Relaxed point defects in WP6O9 (P63/mmc)

Each is one defect in a periodic cell, named by the atoms that it adds and removes. Nearby atoms may have rearranged, and its site needn't be the most stable one. Unless it was free, the lattice is the bulk crystal's, which may come from another functional.

P in place of one W atom (O54P37W5, charge +3), loosely relaxed in r2SCAN:
96
Lattice="9.4913 5.4798 0 0 10.9596 0 0 0 12.0125" pbc="T T T"
W 3.166 5.479 0.007
W 6.329 10.959 0.011
O 4.933 2.849 1.212
O 0.001 5.262 1.211
O 4.558 8.328 1.213
P 0.004 2.142 1.487
O 1.268 3.127 1.512
P 4.655 4.409 1.489
P 7.636 4.409 1.487
P 1.492 4.726 1.489
O 6.151 5.016 1.504
P 3.347 7.306 1.489
O 2.076 8.301 1.511
O 8.226 8.603 1.502
P 1.857 9.89 1.488
P 4.838 9.888 1.49
P 8.002 10.203 1.488
O 3.343 10.494 1.514
P 6.145 12.786 1.489
O 7.417 13.78 1.509
O 8.137 4.701 2.957
O 9.489 7.041 2.957
O 1.351 10.18 2.957
O 4.347 4.371 3.057
O 1.614 5.013 3.057
O 3.534 7.054 3.056
O 5.152 9.851 3.057
O 7.879 10.488 3.055
O 5.958 12.536 3.056
P 0 1.971 4.511
O 1.247 3.002 4.523
P 7.784 4.495 4.511
O 6.268 5.061 4.528
O 1.976 8.378 4.523
O 8.243 8.481 4.528
P 1.708 9.974 4.51
O 3.224 10.538 4.523
O 7.516 13.859 4.524
P 4.753 4.474 4.624
P 1.497 4.607 4.623
P 3.241 7.359 4.622
P 4.739 9.953 4.623
P 7.993 10.086 4.623
P 6.251 12.84 4.623
O 5.056 2.92 4.918
O -0.001 5.121 4.917
O 4.435 8.399 4.915
W 0 0.001 5.903
W 3.163 5.479 6.055
W 6.326 10.962 6.059
P 1.661 0.959 7.207
O 1.904 2.54 7.179
O 6.34 5.859 7.18
P 7.832 6.438 7.208
O 1.247 8.039 7.167
O 7.589 8.019 7.178
P 0.001 9.043 7.207
O 3.152 11.34 7.17
O 8.244 13.521 7.182
P 3.135 3.569 7.454
P 4.833 6.411 7.453
P 1.525 6.461 7.453
P 6.357 9.047 7.453
P 4.657 11.891 7.454
P 7.97 11.94 7.453
O 4.379 2.529 7.554
O 0.002 5.904 7.554
O 5.114 8.007 7.553
O 8.074 6.299 8.867
O 0.009 9.315 8.865
O 1.428 11.778 8.865
O 2.883 3.839 9.038
O 4.723 6.06 9.037
O 1.88 6.555 9.038
O 6.608 9.318 9.037
O 4.756 11.535 9.039
O 7.607 12.019 9.037
P 1.674 0.967 10.363
P 7.814 6.448 10.362
P 9.49 14.506 10.363
O 4.268 2.465 10.592
P 3.078 3.573 10.592
O -0.001 6.031 10.591
P 4.856 6.362 10.591
P 1.554 6.509 10.593
O 5.222 7.945 10.591
P 6.411 9.054 10.591
P 4.633 11.839 10.593
P 7.936 11.986 10.591
O 1.761 2.47 10.769
O 6.47 5.773 10.767
O 7.727 7.949 10.769
O 1.253 8.201 10.778
O 3.017 11.253 10.777
O 8.232 13.679 10.765
P 0.002 10.959 11.584

P in place of one W atom (O54P37W5, charge -1), loosely relaxed in r2SCAN:
96
Lattice="9.4913 5.4798 0 0 10.9596 0 0 0 12.0125" pbc="T T T"
O 1.302 2.772 1.227
O 6.377 5.13 1.238
O 8.29 8.205 1.158
O 1.766 8.512 1.188
O 3.039 10.658 1.194
O 7.628 13.915 1.23
P 1.528 4.352 1.442
P 4.859 4.58 1.408
P 2.981 7.46 1.418
P 7.967 9.775 1.415
P 4.531 10.09 1.434
P 6.397 12.872 1.407
O 5.143 13.926 1.445
P 7.923 15.531 1.434
O 4.249 8.483 1.482
O 9.479 10.378 1.483
P 0.061 1.717 1.601
P 1.51 10.112 1.585
O 1.891 4.371 3.021
O 4.648 4.877 2.977
O 2.799 7.144 2.996
O 7.591 9.768 2.994
O 4.708 10.413 3.013
O 6.552 12.543 2.977
O 8.08 15.616 3.055
O 0.023 2.142 3.202
O 1.815 9.988 3.188
O 4.383 8.425 4.437
O 9.485 10.545 4.434
O 5.113 2.954 4.475
P 4.834 4.562 4.544
P 6.366 12.867 4.544
P 1.527 4.508 4.582
P 7.858 4.536 4.647
P 3.123 7.401 4.558
P 4.663 10.03 4.578
P 7.97 9.96 4.558
P 0.013 1.972 4.762
O 6.346 5.108 4.766
P 1.701 9.994 4.76
O 7.594 13.901 4.77
O 1.255 2.987 5.031
O 1.928 8.402 4.97
O 8.246 8.444 5.023
O 3.206 10.547 5.023
W 0.008 0.007 6.043
W 3.184 5.503 5.97
W 6.355 10.969 5.968
O 0.04 5.867 7.063
O 5.101 8.065 7.062
O 4.511 13.56 7.125
P 1.753 1.013 7.414
P 3.303 3.642 7.401
P 1.518 6.395 7.429
P 4.744 6.521 7.387
P 6.296 9.08 7.431
P 8.016 11.813 7.388
P 4.802 11.992 7.402
O 2.055 2.611 7.488
O 6.251 5.916 7.489
P 7.801 6.44 7.527
O 1.252 7.997 7.533
O 3.284 11.428 7.472
O 8.247 13.42 7.493
P 9.478 14.5 7.528
O 7.547 8.046 7.551
O 4.239 6.717 8.911
O 7.93 11.285 8.916
O 1.372 11.745 8.921
O 3.603 3.981 8.954
O 1.562 6.022 8.998
O 5.991 9.308 8.998
O 5.221 12.074 8.962
O 8.112 6.18 9.062
O 9.422 14.887 9.069
O 2.098 2.679 10.346
O 5.997 5.855 10.304
O 8.075 13.231 10.321
P 1.856 1.101 10.396
O 3.338 11.449 10.387
P 3.346 3.681 10.529
P 4.572 6.527 10.495
P 7.94 11.656 10.502
P 4.844 12.008 10.54
P 1.424 6.317 10.592
P 7.567 6.307 10.578
O 1.098 7.898 10.601
O 7.385 7.95 10.591
P 6.184 9.027 10.59
P 9.254 14.35 10.586
O 4.553 2.628 10.797
O 4.915 8.067 10.835
O 9.447 11.182 10.837
P 0.535 0.397 11.559
W 3.115 5.486 12.006
W 6.305 10.901 12.003

P in place of one W atom (O54P37W5, charge -3), loosely relaxed in r2SCAN:
96
Lattice="9.4913 5.4798 0 0 10.9596 0 0 0 12.0125" pbc="T T T"
P 0.499 10.67 0.468
O 5.523 3.217 1.079
O 9.465 10.051 1.079
O 4.48 8.374 1.222
P 8.857 7.149 1.349
P 1.602 4.333 1.446
P 7.73 5.196 1.35
P 6.542 12.885 1.446
P 4.859 4.615 1.459
P 3.28 7.321 1.458
P 4.793 9.94 1.457
P 7.922 9.924 1.458
O 1.873 2.888 1.618
O 2.028 8.351 1.609
O 3.274 10.509 1.61
O 7.929 13.373 1.616
O 6.046 5.623 1.739
O 7.646 8.392 1.739
P 1.801 9.92 1.669
O 8.082 4.769 2.929
O 9.402 7.054 2.928
O 4.405 4.315 3.018
O 1.518 4.984 3.011
O 3.497 7.025 3.039
O 5.157 9.899 3.039
O 7.955 10.468 3.017
O 5.936 12.635 3.012
O 1.324 10.194 3.126
P 7.804 4.537 4.442
P 9.464 7.414 4.44
O 1.226 2.968 4.516
P 1.488 4.579 4.539
P 6.271 12.862 4.54
O 7.535 13.894 4.52
P 4.764 4.476 4.571
O 6.268 5.089 4.567
P 3.257 7.336 4.598
O 2.009 8.376 4.552
O 8.217 8.467 4.566
P 1.713 9.97 4.638
P 4.767 9.952 4.598
P 7.996 10.076 4.57
O 3.242 10.512 4.551
O 4.47 8.379 4.841
O 5.083 2.936 4.932
O 9.49 10.57 4.931
W 3.169 5.477 6.009
W 0.005 10.961 5.961
W 6.34 10.959 6.008
O 1.212 7.971 7.001
O 3.195 11.403 7.001
O 1.913 2.57 7.192
O 8.222 13.499 7.201
O 6.336 5.86 7.268
O 7.584 8.023 7.265
P 0.008 9.028 7.279
P 1.678 11.919 7.277
P 3.155 3.584 7.43
P 4.812 6.413 7.429
P 7.852 6.427 7.368
P 1.52 6.451 7.441
O 5.093 8.02 7.432
P 6.343 9.067 7.43
P 4.666 11.896 7.439
P 7.964 11.915 7.431
O 4.409 2.55 7.524
O 9.487 11.346 7.523
O 8.134 6.267 8.943
O 0.174 9.084 8.853
O 1.715 11.757 8.852
O 2.99 3.946 8.978
O 4.582 6.168 8.983
O 1.806 6.627 9.014
O 6.443 9.383 8.985
O 4.656 11.561 9.013
O 7.569 11.869 8.979
P 1.501 1.076 10.451
O 5.087 8.022 10.54
P 9.309 14.6 10.451
O 4.314 2.548 10.563
O 1.809 2.654 10.65
P 3.105 3.635 10.566
P 4.79 6.418 10.575
P 7.862 6.419 10.569
P 1.481 6.566 10.627
P 6.327 9.081 10.578
O 9.444 11.426 10.563
P 4.543 11.874 10.625
P 7.899 11.929 10.565
O 8.096 13.543 10.643
O 6.331 5.859 10.666
O 7.581 8.025 10.671
O 1.091 8.128 10.877
O 2.996 11.428 10.876
W 3.16 5.541 11.984
W 6.273 10.945 11.976

P in place of one W atom (O54P37W5, charge -2, atomic moments summing to 0.6 μB), loosely relaxed in r2SCAN:
96
Lattice="9.4913 5.4798 0 0 10.9596 0 0 0 12.0125" pbc="T T T"
P 0.577 10.866 0.499
O 5.495 3.216 1.064
O 9.442 10.574 1.149
O 4.47 8.351 1.235
O 1.128 2.928 1.353
P 1.427 4.455 1.388
P 7.759 5.317 1.384
P 3.244 7.315 1.444
P 6.531 12.911 1.425
P 4.854 4.617 1.466
P 9.119 7.266 1.453
O 2.007 8.38 1.519
P 4.808 9.917 1.47
P 7.94 10.104 1.458
O 8.022 8.526 1.643
O 7.908 13.436 1.569
O 6.041 5.628 1.727
P 1.823 9.951 1.673
O 3.3 10.511 1.66
O 8.077 4.797 2.931
O 0.002 1.531 3.009
O 4.417 4.305 3.023
O 1.598 4.816 2.99
O 3.404 7.027 3.028
O 5.192 9.868 3.04
O 7.884 10.504 3.039
O 5.947 12.645 2.999
O 1.305 10.115 3.132
P 7.808 4.542 4.448
P 9.484 7.405 4.528
O 8.243 8.467 4.537
O 3.245 10.482 4.518
P 6.283 12.859 4.529
O 7.547 13.896 4.509
O 1.251 2.945 4.585
P 4.775 4.468 4.579
P 1.512 4.55 4.56
O 6.272 5.089 4.576
P 3.243 7.323 4.605
O 1.996 8.358 4.618
P 4.773 9.927 4.594
P 1.713 9.952 4.649
P 8.001 10.078 4.58
O 4.473 8.351 4.82
O 0.022 5.095 4.872
O 5.095 13.888 4.935
W 3.17 5.459 6.012
W 6.352 10.947 6.009
W 0.002 10.954 5.977
O 3.214 11.426 6.919
O 1.225 7.975 7.071
O 1.911 2.569 7.197
O 7.579 8.009 7.248
O 8.233 13.492 7.232
O 6.328 5.846 7.284
P 0.012 9.021 7.308
P 1.702 11.916 7.255
P 3.157 3.573 7.44
P 1.523 6.434 7.441
P 4.809 6.406 7.439
P 7.841 6.418 7.383
O 5.086 8.009 7.438
P 6.342 9.055 7.436
P 4.671 11.895 7.417
P 7.968 11.902 7.424
O 9.49 11.332 7.502
O 4.415 13.505 7.535
O 1.852 11.732 8.816
O 0.145 9.158 8.885
O 2.984 3.927 8.992
O 4.573 6.157 8.999
O 8.105 6.281 8.967
O 1.808 6.571 9.021
O 6.458 9.333 9.002
O 4.654 11.525 8.987
O 7.557 11.83 8.968
P 1.518 0.998 10.392
O 9.429 11.383 10.531
P 7.889 11.912 10.545
P 9.344 14.558 10.483
O 4.307 2.502 10.55
O 1.805 2.581 10.641
P 3.09 3.577 10.566
P 4.787 6.4 10.582
P 7.85 6.413 10.587
P 1.466 6.502 10.615
O 5.074 7.999 10.568
P 6.319 9.063 10.595
P 4.536 11.835 10.593
O 8.108 13.52 10.614
O 6.317 5.839 10.691
O 7.569 8.008 10.739
O 1.102 8.072 10.874
O 3.009 11.36 10.866
W 3.124 5.481 11.997
W 6.274 10.932 11.981

P in place of one O atom (O53P37W6, charge +1), loosely relaxed in r2SCAN:
96
Lattice="9.4913 5.4798 0 0 10.9596 0 0 0 12.0125" pbc="T T T"
W 6.465 10.945 0.061
O 3.172 10.589 1.183
O 1.094 3.002 1.266
P 1.447 4.594 1.307
O 8.087 8.241 1.268
O 5.089 13.872 1.337
O 7.564 13.925 1.31
P 4.813 4.522 1.433
P 7.853 4.547 1.433
O 6.328 5.106 1.404
P 3.193 7.391 1.42
P 9.442 7.359 1.432
O 1.945 8.429 1.394
O 4.447 8.447 1.35
P 1.657 10.025 1.425
P 4.646 10.038 1.445
P 8.967 11.262 1.368
P 6.352 12.881 1.449
P 7.646 9.723 1.683
O 1.687 4.762 2.914
O 4.491 4.624 2.993
O 3.243 7.043 2.976
O 9.388 7.176 3.027
O 1.521 10.288 3
O 4.786 10.281 3.006
O 6.389 12.535 3.014
O 8.181 15.61 3.001
O 7.327 9.555 3.22
P 1.471 4.546 4.489
P 3.187 7.382 4.544
O 9.389 10.524 4.527
P 0.058 1.887 4.617
O 1.298 2.939 4.595
P 4.815 4.511 4.562
O 6.334 5.085 4.593
O 1.93 8.409 4.563
O 4.436 8.423 4.63
P 1.662 10.008 4.588
P 4.665 10.023 4.614
P 6.356 12.859 4.6
P 7.86 15.488 4.574
P 7.921 9.876 4.711
O 5.099 13.875 4.666
O 7.597 13.891 4.691
O 3.166 10.564 4.821
O 8.333 8.35 4.996
W 3.156 5.481 5.973
W 0.025 10.943 6.01
W 6.333 10.953 6.037
O 6.336 5.863 7.246
O 1.255 8.033 7.242
O 1.917 2.538 7.311
O 4.417 2.557 7.31
O 5.073 8.023 7.335
O 8.251 13.509 7.35
P 3.155 3.578 7.402
O 0.02 5.864 7.352
P 1.538 6.45 7.38
P 4.822 6.418 7.408
P 7.849 6.416 7.434
P 0.013 9.056 7.415
P 1.659 11.902 7.448
P 4.693 11.931 7.436
P 7.992 11.914 7.415
O 7.565 8.016 7.496
P 6.318 9.049 7.475
O 3.187 11.346 7.454
O 1.359 0.84 9.029
O 3.174 3.855 8.995
O 8.073 6.134 9
O 4.646 6.268 9.005
O 1.878 6.377 8.952
O 0.088 9.314 9
O 6.26 9.408 9.047
O 5.028 11.834 9.026
O 7.704 11.767 8.996
O 0.079 5.855 10.528
P 1.605 6.459 10.523
P 8.075 11.921 10.523
P 3.181 3.592 10.573
P 4.859 6.427 10.586
P 7.879 6.391 10.568
O 7.641 8.004 10.565
P 6.401 9.029 10.593
P 0.061 9.066 10.579
O 3.207 11.339 10.633
P 1.659 11.915 10.595
P 4.681 11.944 10.56
O 1.96 2.541 10.712
O 6.364 5.854 10.741
O 1.305 8.037 10.715
O 5.144 8.022 10.729
O 4.449 13.52 10.716
O 8.304 13.498 10.674
W 3.192 5.491 11.978
W 0.025 10.95 12.01

P in place of one O atom (O53P37W6, charge +3), loosely relaxed in r2SCAN:
96
Lattice="9.4913 5.4798 0 0 10.9596 0 0 0 12.0125" pbc="T T T"
W 3.158 5.477 0.022
W 0.01 10.939 0.015
W 6.402 10.977 0.048
P 8.99 11.383 0.792
O 1.123 2.993 1.296
O 1.929 8.406 1.285
O 4.423 8.415 1.345
O 7.535 13.936 1.318
O 5.051 2.952 1.366
O 6.322 5.138 1.359
O 8.122 8.221 1.442
O 3.164 10.586 1.368
P 0.006 1.819 1.472
P 1.688 4.466 1.454
P 4.835 4.555 1.478
P 7.846 4.557 1.454
P 3.163 7.386 1.459
P 7.728 9.737 1.499
P 1.633 9.988 1.45
P 4.638 9.999 1.485
P 6.307 12.917 1.479
O 0.096 1.565 3.029
O 4.51 4.694 3.027
O 8.101 4.684 3.021
O 1.583 4.752 2.987
O 3.138 7.103 3.021
O 1.39 10.083 3.018
O 5.002 10.154 3.016
O 7.856 10.16 3.012
O 6.346 12.568 3.02
P 0.036 1.886 4.613
P 1.502 4.528 4.635
P 4.823 4.527 4.613
P 7.849 4.534 4.607
P 3.17 7.384 4.613
P 1.657 9.994 4.604
P 4.68 9.997 4.61
P 7.991 9.968 4.644
P 6.337 12.873 4.611
O 1.278 2.934 4.674
O 6.328 5.102 4.689
O 1.928 8.405 4.747
O 4.427 8.405 4.676
O 8.255 8.376 4.661
O 3.177 10.574 4.654
O 5.082 13.892 4.68
O 7.583 13.896 4.703
O 9.484 10.547 4.767
W 3.177 5.482 6.027
W 0.023 10.954 6.027
W 6.334 10.961 6.018
O 0.007 5.88 7.187
O 7.583 8.028 7.327
O 1.934 2.539 7.351
P 3.174 3.569 7.442
O 6.33 5.863 7.414
P 1.503 6.419 7.406
P 7.855 6.433 7.446
O 1.268 8.015 7.429
O 5.083 8.033 7.363
P 6.339 9.049 7.433
P 0.013 9.053 7.441
O 3.197 11.335 7.386
P 4.696 11.921 7.437
P 8.004 11.908 7.364
O 4.436 13.51 7.36
O 8.245 13.501 7.39
P 4.822 6.44 7.455
P 1.671 11.903 7.453
O 3.18 3.862 9.032
O 1.536 6.126 9.038
O 4.49 6.324 9.048
O 8.141 6.33 9.027
O 6.355 9.348 9.03
O 0.004 9.408 9.012
O 7.915 11.636 8.991
O 1.425 11.766 9.04
O 5.021 11.783 9.042
P 7.876 11.964 10.501
P 3.161 3.577 10.592
P 7.885 6.431 10.591
P 1.6 6.451 10.562
P 4.869 6.455 10.586
O 1.231 7.999 10.633
P 6.383 9.047 10.583
P 1.657 11.9 10.605
P 4.656 11.946 10.571
O 8.214 13.513 10.598
P 9.489 14.554 10.557
O 1.944 2.531 10.736
O 6.352 5.865 10.668
O 5.12 8.042 10.739
O 7.619 8.035 10.737
O 3.2 11.328 10.71
O 4.438 13.52 10.728
O 9.425 11.297 11.005

P in place of one O atom (O53P37W6, charge +5), loosely relaxed in r2SCAN:
96
Lattice="9.4913 5.4798 0 0 10.9596 0 0 0 12.0125" pbc="T T T"
W 0 0.061 0.021
W 3.146 5.501 0.017
W 6.341 10.985 0.015
P 0.003 2.151 0.906
O 5.041 2.927 1.341
O 1.233 2.994 1.311
P 7.725 4.509 1.256
O 6.275 5.099 1.25
O 4.451 8.407 1.339
O 8.259 8.474 1.294
P 1.768 9.988 1.256
O 3.217 10.579 1.259
P 4.749 4.513 1.434
O -0.001 5.185 1.421
P 3.219 7.373 1.442
O 1.941 8.441 1.405
P 4.744 9.992 1.436
P 7.964 10.14 1.449
P 6.275 12.854 1.443
O 7.551 13.921 1.411
P 1.526 4.661 1.451
P -0.001 0.437 2.557
O 8.191 4.943 2.828
O 1.296 10.415 2.837
O 1.825 4.654 3.01
O 4.622 4.695 3.017
O 3.184 7.075 3.01
O 7.668 10.12 3.009
O 4.878 10.169 3.019
O 6.31 12.55 3.011
O 1.24 2.857 4.562
P 1.523 4.528 4.573
P 4.763 4.499 4.593
P 3.202 7.348 4.577
O 8.246 8.337 4.582
O 1.906 8.428 4.623
P 4.725 9.979 4.594
P 7.964 10.007 4.574
P 6.286 12.826 4.578
O 7.581 13.908 4.624
O 6.324 5.085 4.747
O 4.418 8.399 4.7
O 9.489 10.519 4.653
O 3.165 10.566 4.735
O 5.068 13.877 4.696
P 0 1.935 4.845
P 1.739 9.953 4.916
P 7.747 15.429 4.934
W 3.15 5.471 6
W 6.339 10.955 6
W 9.49 16.422 6.064
O 1.923 2.545 7.331
O -0.001 5.847 7.326
O 1.253 8.02 7.345
O 7.568 8.026 7.334
O 8.239 13.499 7.346
O 4.428 2.556 7.35
P 3.188 3.584 7.444
O 6.306 5.865 7.391
P 1.508 6.398 7.448
P 4.775 6.453 7.449
O 5.063 8.037 7.355
P 6.302 9.065 7.445
O 3.186 11.343 7.385
P 4.716 11.931 7.447
P 7.982 11.879 7.448
P 7.78 6.457 7.483
P 0 8.988 7.485
P 1.712 11.935 7.481
O 1.368 0.799 9.031
O 3.151 3.881 9.015
O 1.742 6.297 9.026
O 4.494 6.297 9.014
O 8.128 6.28 9.031
O 6.34 9.365 9.016
O 4.992 11.778 9.014
O 7.748 11.78 9.026
O 9.49 14.846 9.04
P 3.199 3.603 10.585
O 6.29 5.87 10.649
P 1.514 6.412 10.598
P 4.764 6.467 10.575
P 7.75 6.466 10.559
P 0.001 8.984 10.572
P 6.292 9.083 10.585
P 1.742 11.945 10.56
P 4.727 11.947 10.576
P 7.978 11.893 10.598
O 1.94 2.554 10.704
O 4.438 2.572 10.681
O 0 5.869 10.728
O 1.256 8.039 10.728
O 7.552 8.035 10.702
O 5.054 8.051 10.677
O 3.201 11.348 10.654
O 8.238 13.519 10.733

P in place of one O atom (O53P37W6, charge -1), loosely relaxed in r2SCAN:
96
Lattice="9.4913 5.4798 0 0 10.9596 0 0 0 12.0125" pbc="T T T"
W -0.001 0.01 0.021
W 3.216 5.489 0
W 6.28 10.957 0.005
O 1.235 2.973 1.244
O 8.25 8.448 1.247
O 6.352 5.123 1.31
O 3.137 10.603 1.309
P -0.001 1.972 1.418
O 5.073 2.956 1.402
P 7.853 4.54 1.437
P 4.839 4.566 1.436
P 3.178 7.392 1.432
O 1.934 8.433 1.351
O 4.418 8.436 1.402
P 1.637 10.021 1.436
P 4.651 10.046 1.435
P 6.312 12.871 1.432
O 7.555 13.912 1.357
P 1.599 4.567 1.51
P 7.89 10.044 1.514
P 9.489 11.36 1.493
O 0 1.74 3.027
O 8.09 4.713 3.023
O 4.644 4.765 3.018
O 3.126 7.038 3.005
O 1.403 10.189 3.024
O 4.845 10.245 3.018
O 6.361 12.514 3.004
O 2.013 4.345 3.096
O 7.476 9.823 3.1
O 9.49 10.479 4.537
P 0 1.874 4.629
P 1.539 4.446 4.602
P 4.825 4.532 4.59
P 3.156 7.367 4.576
O 4.408 8.406 4.624
P 7.951 9.924 4.605
P 1.639 9.994 4.604
P 4.666 10.012 4.591
P 6.334 12.847 4.574
O 5.083 13.886 4.625
P 7.852 15.474 4.603
O 6.343 5.079 4.746
O 1.905 8.397 4.665
O 3.148 10.559 4.748
O 7.585 13.877 4.659
O 1.246 2.87 4.855
O 8.245 8.348 4.857
W 3.162 5.468 6.021
W 6.331 10.956 6.023
W 9.489 16.409 6.025
O 6.336 5.86 7.334
O 1.249 8.025 7.328
O 5.083 8.023 7.293
O 3.154 11.338 7.339
O 4.406 13.502 7.283
O 8.242 13.505 7.327
O 1.914 2.543 7.441
P 3.168 3.574 7.447
O 0.001 5.86 7.395
P 1.528 6.431 7.444
P 4.816 6.425 7.425
O 7.576 8.024 7.437
P 6.322 9.056 7.446
P 4.674 11.905 7.425
P 7.965 11.911 7.446
P 7.847 6.422 7.457
P 0 9.05 7.457
P 1.642 11.901 7.457
O 3.25 3.892 9.016
O 8.111 6.224 9.026
O 1.867 6.331 9.005
O 4.596 6.314 9.002
O 6.248 9.378 9.015
O 1.375 11.702 9.026
O 4.896 11.806 9.002
O 7.625 11.812 9.006
O 9.488 14.776 9.042
O 0 5.833 10.459
P 1.653 0.959 10.597
O 1.923 2.56 10.617
P 3.188 3.583 10.597
P 1.517 6.409 10.582
P 4.799 6.432 10.595
P 7.838 6.439 10.598
O 7.566 8.041 10.622
P 0 9.04 10.632
P 6.301 9.063 10.594
P 4.694 11.914 10.596
P 7.975 11.888 10.583
O 4.422 2.552 10.725
O 6.329 5.876 10.695
O 1.243 8.003 10.736
O 5.067 8.032 10.712
O 3.162 11.355 10.691
O 8.249 13.481 10.738

P in place of one O atom (O53P37W6, charge +2, atomic moments summing to 0.8 μB), loosely relaxed in r2SCAN:
96
Lattice="9.4913 5.4798 0 0 10.9596 0 0 0 12.0125" pbc="T T T"
W 3.208 5.489 0.001
W 0.002 10.943 0.013
W 6.282 10.967 0.004
P 9.488 11.315 1.004
O 1.251 2.913 1.345
O 1.942 8.412 1.282
O 7.546 13.893 1.297
O 5.058 2.94 1.367
P 1.681 4.453 1.43
O 6.339 5.112 1.355
O 4.43 8.417 1.365
O 8.231 8.388 1.366
P 7.803 9.93 1.435
P 1.632 9.996 1.445
O 3.148 10.591 1.37
P 7.856 15.478 1.445
P 4.852 4.535 1.474
P 3.183 7.393 1.458
P 9.49 7.355 1.451
P 4.637 10.013 1.474
P 6.304 12.873 1.459
O 0.013 1.568 3.013
O 1.685 4.712 3.002
O 4.527 4.695 3.022
O 3.127 7.102 3.023
O 1.382 10.085 3.019
O 4.973 10.169 3.02
O 7.81 10.208 3.003
O 6.349 12.575 3.022
O 8.098 15.587 3.019
P 0 1.89 4.595
P 1.506 4.515 4.61
P 4.816 4.524 4.607
P 3.164 7.383 4.614
O 8.235 8.4 4.649
P 1.646 9.993 4.604
P 4.676 10.003 4.604
P 7.984 9.997 4.609
P 6.327 12.862 4.611
P 7.844 15.475 4.605
O 1.255 2.92 4.665
O 5.073 2.929 4.678
O 0 5.075 4.72
O 6.326 5.092 4.687
O 1.918 8.403 4.747
O 4.419 8.409 4.675
O 3.164 10.572 4.671
O 7.574 13.883 4.73
W 3.16 5.472 6.024
W 0.003 10.948 6.023
W 6.327 10.956 6.03
O 0 5.866 7.173
O 1.916 2.541 7.325
O 5.078 8.026 7.35
O 7.576 8.021 7.309
O 4.414 13.505 7.345
P 3.16 3.567 7.427
O 6.323 5.857 7.399
P 1.491 6.404 7.429
P 4.813 6.433 7.434
P 7.845 6.429 7.443
O 1.256 8.002 7.45
P 6.332 9.046 7.425
O 3.169 11.335 7.384
P 1.648 11.907 7.444
P 4.677 11.912 7.433
P 8.001 11.884 7.428
O 8.233 13.482 7.442
P 9.49 14.524 7.462
O 1.378 0.837 9.025
O 3.149 3.87 9.01
O 4.484 6.303 9.018
O 8.126 6.34 9.024
O 6.354 9.346 9.01
O 4.996 11.779 9.019
O 9.484 14.888 9.029
O 1.475 6.107 9.07
O 8.016 11.594 9.071
P 1.63 0.965 10.593
P 3.159 3.581 10.573
O 6.338 5.869 10.65
P 7.864 6.448 10.592
P 1.63 6.457 10.591
P 4.851 6.456 10.561
O 1.257 8.01 10.63
P 6.333 9.062 10.574
P 4.642 11.933 10.566
P 7.863 11.939 10.594
O 8.231 13.492 10.637
P 9.49 14.545 10.58
O 1.915 2.562 10.718
O 4.413 2.562 10.689
O 5.081 8.042 10.683
O 7.576 8.043 10.731
O 3.155 11.349 10.668
O 9.487 11.34 11.204

P in place of one O atom (O53P37W6, charge +4, atomic moments summing to 0.8 μB), relaxed in r2SCAN:
96
Lattice="9.4913 5.4798 0 0 10.9596 0 0 0 12.0125" pbc="T T T"
W 3.145 5.506 0.015
W 6.345 10.987 0.014
P 0 2.002 0.998
P 7.785 4.617 1.214
O 6.303 5.16 1.189
P 1.706 10.097 1.217
O 3.188 10.64 1.199
O 1.247 2.932 1.296
O 8.243 8.413 1.287
O 5.097 2.974 1.386
P 1.525 4.559 1.443
P 4.798 4.568 1.431
P 3.141 7.432 1.45
O 4.392 8.452 1.386
P 4.693 10.045 1.433
P 7.966 10.039 1.443
P 6.349 12.912 1.449
O 0 5.099 1.469
O 1.892 8.548 1.501
O 7.598 14.029 1.505
O 8.208 5.242 2.767
P 9.489 6.205 2.824
O 1.277 10.72 2.769
O 1.879 4.566 3.005
O 4.72 4.791 3.022
O 3.1 7.048 3.001
O 7.615 10.04 3.005
O 4.782 10.265 3.023
O 6.387 12.525 3
O 1.255 2.814 4.605
P 1.53 4.469 4.558
P 4.785 4.498 4.585
O 0 4.987 4.587
P 3.192 7.324 4.561
O 8.234 8.293 4.615
O 1.891 8.405 4.644
O 4.415 8.384 4.616
P 7.962 9.949 4.558
P 4.707 9.976 4.585
P 6.297 12.804 4.559
O 5.075 13.866 4.615
O 7.599 13.887 4.633
P 0 1.865 4.809
O 6.344 5.047 4.836
O 3.146 10.526 4.823
P 1.735 9.9 5.057
P 7.757 15.378 5.057
W 3.155 5.452 5.997
W 6.335 10.932 5.997
W 0 10.893 6.127
O 1.951 2.554 7.317
O -0.001 5.798 7.251
O 5.036 8.043 7.297
O 7.54 8.034 7.318
O 4.455 13.524 7.292
P 3.218 3.586 7.44
O 6.278 5.878 7.43
P 1.503 6.346 7.438
P 4.745 6.462 7.445
O 1.254 7.964 7.364
P 6.273 9.066 7.441
O 3.214 11.357 7.424
P 7.988 11.828 7.437
P 4.746 11.943 7.444
O 8.238 13.444 7.362
P 7.758 6.469 7.486
P 0.001 8.941 7.497
P 1.734 11.948 7.484
O 1.361 0.836 9.002
O 3.225 3.866 9.011
O 1.677 6.186 9.015
O 8.136 6.316 9.003
O 4.426 6.378 9.007
O -0.001 9.314 9.034
O 6.267 9.349 9.011
O 7.81 11.672 9.015
O 5.059 11.861 9.007
P 7.75 6.477 10.538
P 1.742 11.958 10.538
P 3.223 3.61 10.6
O 6.267 5.897 10.568
P 1.503 6.357 10.597
P 4.742 6.485 10.578
P 0 8.94 10.573
P 6.269 9.09 10.599
O 3.224 11.376 10.575
P 7.986 11.839 10.597
P 4.748 11.966 10.578
O 1.964 2.571 10.68
O 4.465 2.59 10.726
O 1.254 7.971 10.702
O 5.026 8.069 10.721
O 7.527 8.051 10.679
O 8.239 13.451 10.704
O 9.49 11.284 10.769
W 0.001 0.019 11.847
